Relaxed structures: Im-3m Nb(100) on P63/m Si3N4(10-10)

10 cells of Nb(100) on 5 of Si3N4(10-10), with [02-1] along [1-210]; the film is strained by +3.1% and −1.5% in the plane and −0.8% along its normal. The learned potential PET-MAD placed the film on the substrate, for up to three pairs of terminations. DFT then relaxed up to 6 Å on each side of the interface, with the rest of the substrate held and the rest of the film rigid, and the same atoms of each slab alone.

The interface (N120Nb70Si90), relaxed in r2SCAN+rVV10:
280
Lattice="0 7.5971 0 -14.5136 0 0 0 0 43.2" pbc="T T F"
N -12.334 3.792 6.955
N -9.431 3.792 6.955
N -6.529 3.792 6.955
N -3.626 3.792 6.955
N -0.723 3.792 6.955
N -12.338 6.566 7.073
N -9.435 6.566 7.073
N -6.533 6.566 7.073
N -3.63 6.566 7.073
N -0.727 6.566 7.073
Si -13.79 7.366 7.134
Si -10.887 7.366 7.134
Si -7.984 7.366 7.134
Si -5.082 7.366 7.134
Si -2.179 7.366 7.134
N -13.789 1.39 7.256
N -10.886 1.39 7.256
N -7.983 1.39 7.256
N -5.08 1.39 7.256
N -2.178 1.39 7.256
Si -12.337 2.332 7.661
Si -9.434 2.332 7.661
Si -6.531 2.332 7.661
Si -3.629 2.332 7.661
Si -0.726 2.332 7.661
Si -12.336 5.009 8.028
Si -9.433 5.009 8.028
Si -6.531 5.009 8.028
Si -3.628 5.009 8.028
Si -0.725 5.009 8.028
N -13.788 5.274 8.984
N -10.885 5.274 8.984
N -7.982 5.274 8.984
N -5.079 5.274 8.984
N -2.177 5.274 8.984
N -12.336 2.349 9.418
N -9.434 2.349 9.418
N -6.531 2.349 9.418
N -3.628 2.349 9.418
N -0.725 2.349 9.418
Si -13.788 2.409 10.36
Si -10.885 2.409 10.36
Si -7.982 2.409 10.36
Si -5.079 2.409 10.36
Si -2.177 2.409 10.36
Si -13.789 5.399 10.72
Si -10.887 5.399 10.72
Si -7.984 5.399 10.72
Si -5.081 5.399 10.72
Si -2.179 5.399 10.72
N -12.339 6.233 11.163
N -9.436 6.233 11.163
N -6.533 6.233 11.163
N -3.63 6.233 11.163
N -0.728 6.233 11.163
N -13.788 1.015 11.379
N -10.886 1.015 11.379
N -7.983 1.015 11.379
N -5.08 1.015 11.379
N -2.177 1.015 11.379
N -13.788 3.803 11.384
N -10.886 3.803 11.384
N -7.983 3.803 11.384
N -5.08 3.803 11.384
N -2.177 3.803 11.384
Si -12.337 0.215 11.871
Si -9.434 0.215 11.871
Si -6.531 0.215 11.871
Si -3.628 0.215 11.871
Si -0.726 0.215 11.871
Si -13.788 3.583 13.107
Si -10.885 3.583 13.107
Si -7.983 3.583 13.107
Si -5.08 3.583 13.107
Si -2.177 3.583 13.107
N -12.337 0 13.586
N -9.434 0 13.586
N -6.531 0 13.586
N -3.628 0 13.586
N -0.726 0 13.586
N -12.337 2.776 13.606
N -9.434 2.776 13.606
N -6.531 2.776 13.606
N -3.628 2.776 13.606
N -0.726 2.776 13.606
N -13.788 5.169 13.807
N -10.885 5.169 13.807
N -7.983 5.169 13.807
N -5.08 5.169 13.807
N -2.177 5.169 13.807
Si -12.337 6.005 14.257
Si -9.434 6.005 14.257
Si -6.531 6.005 14.257
Si -3.628 6.005 14.257
Si -0.726 6.005 14.257
Si -12.337 1.377 14.629
Si -9.434 1.377 14.629
Si -6.531 1.377 14.629
Si -3.628 1.377 14.629
Si -0.726 1.377 14.629
N -13.788 1.406 15.578
N -10.885 1.406 15.578
N -7.983 1.406 15.578
N -5.08 1.406 15.578
N -2.177 1.406 15.578
N -12.337 6.191 15.98
N -9.434 6.191 15.98
N -6.531 6.191 15.98
N -3.628 6.191 15.98
N -0.726 6.191 15.98
Si -13.788 6.22 16.928
Si -10.885 6.22 16.928
Si -7.983 6.22 16.928
Si -5.08 6.22 16.928
Si -2.177 6.22 16.928
Si -13.788 1.592 17.301
Si -10.885 1.592 17.301
Si -7.983 1.592 17.301
Si -5.08 1.592 17.301
Si -2.177 1.592 17.301
N -12.337 2.428 17.75
N -9.434 2.428 17.75
N -6.531 2.428 17.75
N -3.628 2.428 17.75
N -0.726 2.428 17.75
N -13.788 0 17.972
N -10.885 0 17.972
N -7.983 0 17.972
N -5.08 0 17.972
N -2.177 0 17.972
N -13.788 4.821 17.951
N -10.885 4.821 17.951
N -7.983 4.821 17.951
N -5.08 4.821 17.951
N -2.177 4.821 17.951
Si -12.337 4.014 18.45
Si -9.434 4.014 18.45
Si -6.531 4.014 18.45
Si -3.628 4.014 18.45
Si -0.726 4.014 18.45
Si -13.788 7.382 19.686
Si -10.885 7.382 19.686
Si -7.983 7.382 19.686
Si -5.08 7.382 19.686
Si -2.177 7.382 19.686
N -12.329 3.807 20.155
N -9.43 3.806 20.173
N -6.535 3.797 20.182
N -3.643 3.788 20.155
N -0.722 3.799 20.153
N -12.335 6.577 20.196
N -9.435 6.576 20.196
N -6.528 6.572 20.193
N -3.634 6.571 20.179
N -0.722 6.577 20.187
N -13.788 1.375 20.39
N -10.875 1.374 20.377
N -7.981 1.37 20.382
N -5.088 1.366 20.397
N -2.184 1.37 20.371
Si -12.327 2.215 20.817
Si -9.424 2.209 20.836
Si -3.632 2.2 20.841
Si -0.74 2.21 20.826
Si -6.538 2.199 20.862
Si -12.338 5.171 21.215
Si -9.434 5.181 21.224
Si -6.522 5.178 21.224
Si -3.643 5.165 21.185
Si -0.715 5.17 21.197
N -2.189 5.199 22.1
N -13.785 5.183 22.166
N -10.89 5.2 22.185
N -7.975 5.24 22.178
N -5.065 5.183 22.187
N -0.771 2.434 22.534
N -12.305 2.46 22.523
N -6.553 2.348 22.6
N -9.411 2.404 22.557
N -3.623 2.388 22.554
Si -13.798 2.352 23.418
Si -10.867 2.435 23.485
Si -5.065 2.361 23.508
Si -8.008 2.414 23.577
Si -2.185 2.378 23.554
Si -2.222 5.197 23.798
Si -13.797 5.162 23.91
Si -10.933 5.215 23.92
Si -5.043 5.234 23.936
Si -7.956 5.324 23.901
N -13.785 0.751 24.013
N -0.77 5.952 24.335
N -10.908 0.958 24.415
N -9.468 6.066 24.415
N -6.471 6.13 24.394
N -8.034 0.928 24.536
N -4.963 0.925 24.454
N -2.121 0.886 24.479
N -12.37 6.042 24.45
N -3.586 6.057 24.458
N -13.795 3.596 24.581
N -2.326 3.701 24.618
N -8 3.785 24.648
N -10.82 3.668 24.675
N -5.172 3.656 24.66
Si -0.629 0.003 24.78
Si -12.417 0.203 24.896
Si -6.466 0.218 24.949
Si -9.579 0.064 25.16
Si -3.564 0.092 25.268
Nb -3.903 2.905 26.348
Nb -6.738 3.655 26.415
Nb -9.575 4.691 26.386
Nb -2.357 5.141 26.513
Nb -11.097 2.139 26.567
Nb -14.036 3.558 26.645
Nb -5.661 6.335 26.816
Nb -7.979 0.777 26.932
Nb -1.315 1.03 26.874
Nb -12.557 6.313 26.86
Nb -10.369 7.341 28.043
Nb -3.331 7.503 28.032
Nb -13.308 1.324 28.224
Nb -5.96 1.47 28.293
Nb -8.967 2.829 28.281
Nb -11.854 4.282 28.305
Nb -7.589 5.845 28.32
Nb -0.305 5.968 28.281
Nb -1.729 3.067 28.359
Nb -4.623 4.449 28.37
Nb -9.716 5.147 29.828
Nb -8.298 0.62 29.946
Nb -1.016 0.649 29.895
Nb -11.191 2.082 29.855
Nb -3.927 2.17 29.889
Nb -14.057 3.641 29.941
Nb -2.424 5.244 29.88
Nb -12.621 6.691 29.904
Nb -5.376 6.715 29.941
Nb -6.83 3.655 29.974
Nb -13.363 1.387 31.525
Nb -6.106 1.387 31.525
Nb -9.009 2.906 31.525
Nb -1.752 2.906 31.525
Nb -11.912 4.425 31.525
Nb -4.655 4.425 31.525
Nb -7.558 5.945 31.525
Nb -0.301 5.945 31.525
Nb -10.46 7.464 31.525
Nb -3.204 7.464 31.525
Nb -8.282 0.628 33.175
Nb -1.025 0.628 33.175
Nb -11.185 2.147 33.175
Nb -3.928 2.147 33.175
Nb -14.087 3.667 33.175
Nb -6.831 3.667 33.175
Nb -9.733 5.186 33.175
Nb -2.477 5.186 33.175
Nb -12.636 6.705 33.175
Nb -5.379 6.705 33.175
Nb -13.365 1.384 34.828
Nb -6.108 1.384 34.828
Nb -9.011 2.903 34.828
Nb -1.754 2.903 34.828
Nb -11.914 4.423 34.828
Nb -4.657 4.423 34.828
Nb -7.56 5.942 34.828
Nb -0.303 5.942 34.828
Nb -10.462 7.461 34.828
Nb -3.206 7.461 34.828
Nb -8.287 0.618 36.276
Nb -1.031 0.618 36.276
Nb -11.19 2.137 36.276
Nb -3.933 2.137 36.276
Nb -14.093 3.656 36.276
Nb -6.836 3.656 36.276
Nb -9.739 5.176 36.276
Nb -2.482 5.176 36.276
Nb -12.642 6.695 36.276
Nb -5.385 6.695 36.276

The strained slab of Im-3m Nb(100) alone (Nb70), relaxed in r2SCAN+rVV10:
70
Lattice="0 7.5971 0 -14.5136 0 0 0 0 23.04" pbc="T T F"
Nb -8.227 0.596 6.81
Nb -0.972 0.594 6.81
Nb -11.13 2.115 6.81
Nb -3.874 2.113 6.81
Nb -14.032 3.634 6.809
Nb -6.777 3.633 6.81
Nb -9.681 5.153 6.81
Nb -2.421 5.153 6.81
Nb -12.583 6.672 6.81
Nb -5.325 6.673 6.81
Nb -13.306 1.361 8.224
Nb -6.049 1.362 8.224
Nb -8.951 2.881 8.224
Nb -1.694 2.881 8.223
Nb -11.854 4.401 8.224
Nb -4.597 4.4 8.223
Nb -7.5 5.92 8.223
Nb -0.243 5.92 8.224
Nb -10.403 7.439 8.223
Nb -3.146 7.439 8.225
Nb -8.223 0.608 9.87
Nb -0.967 0.609 9.871
Nb -11.127 2.128 9.871
Nb -3.869 2.128 9.871
Nb -14.029 3.647 9.87
Nb -6.773 3.648 9.87
Nb -9.675 5.167 9.87
Nb -2.418 5.167 9.871
Nb -12.578 6.686 9.871
Nb -5.321 6.686 9.87
Nb -13.301 1.373 11.518
Nb -6.044 1.373 11.518
Nb -8.947 2.892 11.518
Nb -1.69 2.892 11.518
Nb -11.849 4.412 11.518
Nb -4.592 4.412 11.518
Nb -7.495 5.931 11.518
Nb -0.238 5.931 11.518
Nb -10.398 7.451 11.518
Nb -3.141 7.451 11.518
Nb -8.22 0.614 13.168
Nb -0.963 0.614 13.168
Nb -11.122 2.134 13.168
Nb -3.865 2.134 13.168
Nb -14.025 3.653 13.168
Nb -6.768 3.653 13.168
Nb -9.671 5.173 13.168
Nb -2.414 5.173 13.168
Nb -12.574 6.692 13.168
Nb -5.317 6.692 13.168
Nb -13.303 1.37 14.821
Nb -6.046 1.37 14.821
Nb -8.949 2.89 14.821
Nb -1.692 2.89 14.821
Nb -11.851 4.409 14.821
Nb -4.595 4.409 14.821
Nb -7.497 5.928 14.821
Nb -0.24 5.928 14.821
Nb -10.4 7.448 14.821
Nb -3.143 7.448 14.821
Nb -8.225 0.604 16.269
Nb -0.968 0.604 16.269
Nb -11.128 2.124 16.269
Nb -3.871 2.124 16.269
Nb -14.031 3.643 16.269
Nb -6.774 3.643 16.269
Nb -9.676 5.162 16.269
Nb -2.42 5.162 16.269
Nb -12.579 6.682 16.269
Nb -5.322 6.682 16.269
